Relaxed point defects in SeSMg2 (P4/mmm)

Each is one defect in a periodic cell, named by the atoms that it adds and removes. Nearby atoms may have rearranged, and its site needn't be the most stable one. Unless it was free, the lattice is the bulk crystal's, which may come from another functional.

One Se vacancy (Mg24S12Se11, charge -2), relaxed in r2SCAN+rVV10:
47
Lattice="-3.7682 -7.5364 -5.3246 3.7682 -7.5364 5.3246 -7.5364 3.7682 5.3246" pbc="T T T"
Mg -3.597 -7.518 -2.915
S -5.591 -5.713 -2.744
S -1.782 -5.599 -2.508
Mg -1.73 -1.592 -0.126
Se -0.04 -11.458 -0.022
Mg -1.88 -9.485 0.006
Se -7.514 -7.512 -0.008
Se -3.741 -7.549 -0.016
Mg -5.556 -5.682 -0.049
Mg -1.854 -5.597 0.038
Se -7.364 -3.826 -0.012
Se -3.685 -3.683 -0.018
Mg -9.598 -5.301 0.112
Mg -3.787 -11.324 2.636
Mg 0.017 -11.347 2.641
S -1.899 -9.437 2.633
Mg -7.533 -7.578 2.645
Mg -0.006 -7.539 2.646
S -1.908 -5.641 2.643
S 1.789 -5.61 2.554
Mg -3.742 -3.732 2.646
S -1.832 -1.828 2.607
S -5.701 -9.484 2.7
Mg -3.796 -7.581 2.664
S -5.626 -5.67 2.667
Mg -7.527 -3.773 2.663
Mg -0.002 -3.735 2.665
S -5.634 -1.873 2.678
Mg -7.548 0.037 2.668
Mg -3.747 0.016 2.674
S -9.321 -5.7 2.756
Mg 2.064 -6.009 5.196
Mg -1.882 -9.423 5.318
Se -3.846 -7.627 5.328
Se -0.169 -7.483 5.32
Mg -5.679 -5.713 5.273
Se -7.535 -3.771 5.316
Se -3.79 -3.762 5.328
Se -0.019 -3.799 5.319
Mg -1.882 -1.887 5.315
Mg -5.654 -1.826 5.304
Se -7.496 0.148 5.332
Mg -5.802 -9.717 5.437
Mg -1.977 -5.628 5.356
S -5.751 -5.711 7.818
S -1.942 -5.597 8.052
Mg -3.937 -3.792 8.226

One interstitial S atom (Mg24S13Se12, charge -2), loosely relaxed in r2SCAN+rVV10:
49
Lattice="-3.7682 -7.5364 -5.3246 3.7682 -7.5364 5.3246 -7.5364 3.7682 5.3246" pbc="T T T"
S -5.634 -5.712 -2.753
Mg -3.971 -7.574 -2.709
S -1.868 -5.031 -2.282
S -1.878 -10.084 -2.24
Se -7.199 -3.749 -0.336
Mg -5.58 -5.677 -0.086
Mg -1.914 -1.915 -0.132
Mg -1.833 -9.485 0.032
Mg -5.651 -9.396 -0.014
Se -7.528 -7.502 0.007
Se -3.746 -7.542 -0.035
Mg -1.849 -5.56 0.033
Mg -9.391 -5.515 0.032
Se -3.781 -3.688 0.102
S -9.362 -3.814 1.705
Mg -3.778 -11.349 2.567
S -5.653 -9.43 2.63
S -1.834 -9.358 2.552
Mg -3.776 -7.562 2.634
Mg 0.024 -7.54 2.591
S -5.616 -5.663 2.645
S -1.896 -5.658 2.641
Mg -0.016 -11.221 2.699
Mg -7.519 -7.673 2.716
Mg -0.023 -3.869 2.699
Mg -7.251 -3.755 2.655
Mg -3.754 -3.743 2.667
S -1.914 -1.882 2.684
S -5.647 -1.833 2.676
Mg -3.761 0.019 2.654
Mg -7.545 0.137 2.732
Se 3.475 -7.536 5.039
Mg 1.854 -5.605 5.193
Se -7.543 -3.747 5.237
Mg -1.864 -9.36 5.327
Se -3.794 -7.563 5.308
Se -0.064 -7.524 5.301
Mg -5.704 -5.685 5.306
Se -3.784 -3.764 5.274
Mg -5.691 -1.826 5.318
Mg -5.636 -9.588 5.41
Se -7.44 -7.669 5.412
Mg -1.946 -5.695 5.352
Se -0.114 -3.852 5.385
Se -7.452 0.133 5.434
S -5.706 -5.55 7.868
Mg -3.872 -3.773 7.882
S -5.713 -2.002 7.871
S -1.916 -5.668 7.996

One interstitial Se atom (Mg24S12Se13, charge -2), relaxed in r2SCAN+rVV10:
49
Lattice="-3.7682 -7.5364 -5.3246 3.7682 -7.5364 5.3246 -7.5364 3.7682 5.3246" pbc="T T T"
S -5.658 -5.693 -2.764
Mg -4.068 -7.566 -2.676
S -1.874 -10.1 -2.211
S -1.89 -5.019 -2.24
Se -7.185 -3.749 -0.356
Mg -1.912 -1.928 -0.153
Mg -5.578 -5.683 -0.077
Mg -9.393 -5.542 -0.062
Mg -1.822 -9.476 0.047
Mg -5.654 -9.395 -0.02
Se -7.532 -7.499 0.006
Se -3.739 -7.542 -0.019
Mg -1.844 -5.562 0.058
Se -3.788 -3.686 0.117
Se -9.349 -3.809 1.735
Mg -3.785 -11.348 2.55
S -5.657 -9.424 2.62
S -1.828 -9.352 2.551
Mg -3.76 -7.57 2.639
Mg 0.03 -7.539 2.596
S -1.896 -5.656 2.649
Mg -3.76 0.025 2.649
Mg -0.03 -11.217 2.699
Mg -7.518 -7.674 2.715
S -5.593 -5.692 2.655
Mg -0.023 -3.867 2.691
Mg -7.134 -3.757 2.707
Mg -3.743 -3.753 2.673
S -1.934 -1.899 2.688
S -5.629 -1.802 2.689
Mg -7.556 0.128 2.732
Se 3.463 -7.537 5.035
Mg 1.858 -5.59 5.175
Mg -5.637 -9.571 5.291
Mg -1.861 -9.348 5.335
Se -3.806 -7.564 5.308
Se -0.054 -7.522 5.302
Mg -5.71 -5.69 5.317
Mg -1.95 -5.703 5.344
Se -3.79 -3.765 5.271
Se -7.54 -3.742 5.256
Mg -5.694 -1.818 5.327
Se -7.427 -7.675 5.423
Se -0.127 -3.854 5.375
Se -7.447 0.136 5.441
S -5.712 -5.549 7.862
Mg -3.885 -3.78 7.876
S -5.714 -2.005 7.864
S -1.922 -5.678 7.984

One interstitial Mg atom (Mg25S12Se12, charge +2), loosely relaxed in r2SCAN+rVV10:
49
Lattice="-3.7682 -7.5364 -5.3246 3.7682 -7.5364 5.3246 -7.5364 3.7682 5.3246" pbc="T T T"
Se -3.758 -7.519 -5.18
S -5.828 -5.53 -2.634
S -1.956 -5.421 -2.621
Mg -4.506 -7.473 -2.546
Se -3.756 -7.556 -0.095
Se -0.01 -11.284 -0.003
Mg -1.89 -9.436 -0.044
Mg -5.644 -5.668 0.041
Mg -1.892 -5.651 -0.044
Se -3.824 -3.768 0.014
Se -0.012 -3.785 -0.01
Mg -1.914 -1.928 -0.017
Se -7.574 -3.756 0.143
Mg -9.422 -3.757 1.808
Mg -3.839 -11.252 2.613
S -5.654 -9.447 2.624
Mg -7.504 -7.591 2.634
Mg -3.66 -7.561 2.628
S -5.505 -5.785 2.648
S -1.818 -5.692 2.604
Mg -3.619 -3.862 2.644
Mg 0.007 -3.814 2.635
S -1.954 -1.968 2.633
Mg -7.548 0.019 2.646
Mg -3.894 0.051 2.626
Mg -0.068 -11.236 2.663
S -1.905 -9.414 2.651
S 1.881 -9.384 2.69
Mg 0.048 -7.535 2.651
S -9.371 -5.877 2.674
S -5.604 -1.788 2.662
Mg -6.793 -3.826 2.815
Mg -5.652 -9.218 5.094
Mg -5.65 1.692 5.113
Mg -1.847 -9.369 5.33
Se -3.725 -7.526 5.312
Se 0.037 -7.514 5.322
Mg -1.87 -5.647 5.264
Mg 1.856 -5.593 5.279
Se -7.528 -3.782 5.257
Se -3.785 -3.79 5.281
Se -0.028 -3.765 5.29
Mg -1.9 -1.934 5.289
Se -3.724 -0.02 5.289
Mg -5.629 -5.682 5.419
Mg -5.635 -1.875 5.367
Mg -3.804 -3.777 7.943
S -1.94 -5.609 7.966
S -5.606 -1.925 7.987
